Relaxed surfaces of TiHfN2 (R-3m)

Miller indices refer to the conventional cell with roughly a = 3.1 Å, c = 15.1 Å. A slab's termination, or an adsorbate's site, needn't be the most stable one. Unless it was free, the lattice is the bulk crystal's, which may come from another functional.

A (10-14) slab (4 Hf, 8 N and 4 Ti atoms), relaxed in r2SCAN:
16
Lattice="3.1194 0 0 0 6.1911 0 0 0 21.6372" pbc="T T F"
N 0 3.099 7.492
N 0 6.144 7.47
Hf 1.56 1.501 7.577
Ti 1.56 4.672 7.687
N 1.56 1.503 9.677
N 1.56 4.671 9.693
Ti 0 6.154 9.703
Hf 0 3.092 9.757
Ti 1.56 1.609 11.934
N 0 3.092 11.944
Hf 1.56 4.67 11.88
N 0 0.069 11.961
Ti 0 3.091 13.95
Hf 0 0.071 14.06
N 1.56 4.664 14.145
N 1.56 1.619 14.167

A (10-14) slab with H added as an adsorbate (1 H, 8 Hf, 16 N and 8 Ti atoms), relaxed in r2SCAN with the first 16 atoms held:
33
Lattice="-6.2388 0 0 -3.1194 -6.1911 0 0 0 21.6372" pbc="T T F"
N -6.239 -3.092 6.242
N -3.119 -3.092 6.242
N -6.239 -0.047 6.22
N -3.119 -0.047 6.22
Hf -7.798 -4.69 6.327
Hf -4.679 -4.69 6.327
Ti -4.679 -1.519 6.437
Ti -1.56 -1.519 6.437
N -7.798 -4.688 8.427
N -4.679 -4.688 8.427
N -4.679 -1.52 8.443
N -1.56 -1.52 8.443
Hf -6.239 -3.099 8.507
Hf -3.119 -3.099 8.507
Ti -6.239 -0.037 8.453
Ti -3.119 -0.037 8.453
Hf -4.699 -1.499 10.647
Hf -1.54 -1.499 10.647
N -6.239 -6.128 10.725
N -3.119 -6.127 10.681
Ti -7.849 -4.617 10.682
Ti -4.629 -4.617 10.682
N -6.239 -3.12 10.713
N -3.119 -3.088 10.702
Ti -6.239 -3.096 12.703
Ti -3.119 -3.125 12.7
Hf -6.239 -6.132 12.83
N -7.799 -4.586 12.871
N -4.679 -4.586 12.871
N -4.676 -1.548 12.871
N -1.563 -1.548 12.871
Hf -3.119 -6.155 13.095
H -3.119 -6.14 14.973

A (10-14) slab with H added as an adsorbate (1 H, 8 Hf, 16 N and 8 Ti atoms), relaxed in r2SCAN with the first 16 atoms held:
33
Lattice="-6.2388 0 0 -3.1194 -6.1911 0 0 0 21.6372" pbc="T T F"
N -6.239 -3.092 6.242
N -3.119 -3.092 6.242
N -6.239 -0.047 6.22
N -3.119 -0.047 6.22
Hf -7.798 -4.69 6.327
Hf -4.679 -4.69 6.327
Ti -4.679 -1.519 6.437
Ti -1.56 -1.519 6.437
N -7.798 -4.688 8.427
N -4.679 -4.688 8.427
N -4.679 -1.52 8.443
N -1.56 -1.52 8.443
Hf -6.239 -3.099 8.507
Hf -3.119 -3.099 8.507
Ti -6.239 -0.037 8.453
Ti -3.119 -0.037 8.453
Ti -7.798 -4.635 10.634
Hf -4.679 -1.5 10.626
Ti -4.679 -4.614 10.727
N -6.243 -3.11 10.695
N -3.115 -3.11 10.695
Hf -1.56 -1.502 10.67
N -6.238 -6.134 10.77
N -3.12 -6.134 10.77
N -7.798 -4.529 12.726
Ti -6.211 -3.124 12.685
Ti -3.147 -3.124 12.685
N -4.679 -1.645 12.786
N -1.56 -1.534 12.91
Hf -9.31 -6.149 12.974
Hf -6.287 -6.149 12.974
N -4.679 -4.615 12.961
H -7.798 -6.137 14.515

A (10-14) slab with S added as an adsorbate (8 Hf, 16 N, 1 S and 8 Ti atoms), relaxed in r2SCAN with the first 16 atoms held:
33
Lattice="-6.2388 0 0 -3.1194 -6.1911 0 0 0 21.6372" pbc="T T F"
N -6.239 -3.092 6.242
N -3.119 -3.092 6.242
N -6.239 -0.047 6.22
N -3.119 -0.047 6.22
Hf -7.798 -4.69 6.327
Hf -4.679 -4.69 6.327
Ti -4.679 -1.519 6.437
Ti -1.56 -1.519 6.437
N -7.798 -4.688 8.427
N -4.679 -4.688 8.427
N -4.679 -1.52 8.443
N -1.56 -1.52 8.443
Hf -6.239 -3.099 8.507
Hf -3.119 -3.099 8.507
Ti -6.239 -0.037 8.453
Ti -3.119 -0.037 8.453
Ti -4.679 -4.678 10.625
Hf -1.56 -1.48 10.635
Ti -7.798 -4.648 10.688
N -6.237 -3.118 10.705
N -3.121 -3.118 10.705
Hf -4.679 -1.488 10.681
N -6.243 -6.141 10.755
N -3.115 -6.141 10.755
N -4.679 -4.543 12.651
Ti -6.262 -3.137 12.683
Ti -3.095 -3.137 12.683
N -1.56 -1.686 12.747
N -7.798 -4.635 12.924
N -4.679 -1.555 12.908
Hf -6.192 -6.172 13.115
Hf -3.166 -6.172 13.114
S -4.679 -6.121 15.112

A (10-14) slab with S added as an adsorbate (8 Hf, 16 N, 1 S and 8 Ti atoms), relaxed in r2SCAN with the first 16 atoms held:
33
Lattice="-6.2388 0 0 -3.1194 -6.1911 0 0 0 21.6372" pbc="T T F"
N -6.239 -3.092 6.242
N -3.119 -3.092 6.242
N -6.239 -0.047 6.22
N -3.119 -0.047 6.22
Hf -7.798 -4.69 6.327
Hf -4.679 -4.69 6.327
Ti -4.679 -1.519 6.437
Ti -1.56 -1.519 6.437
N -7.798 -4.688 8.427
N -4.679 -4.688 8.427
N -4.679 -1.52 8.443
N -1.56 -1.52 8.443
Hf -6.239 -3.099 8.507
Hf -3.119 -3.099 8.507
Ti -6.239 -0.037 8.453
Ti -3.119 -0.037 8.453
Ti -7.856 -4.65 10.647
Ti -4.622 -4.65 10.647
N -6.239 -6.139 10.744
N -3.119 -6.138 10.657
N -6.239 -3.128 10.732
N -3.119 -3.101 10.721
Hf -4.704 -1.494 10.651
Hf -1.534 -1.494 10.651
Ti -6.239 -3.103 12.704
Ti -3.119 -3.149 12.703
N -7.792 -4.598 12.797
N -4.686 -4.598 12.797
N -4.665 -1.589 12.839
N -1.574 -1.589 12.839
Hf -6.239 -6.154 12.867
Hf -3.119 -6.185 13.309
S -3.119 -6.086 15.554
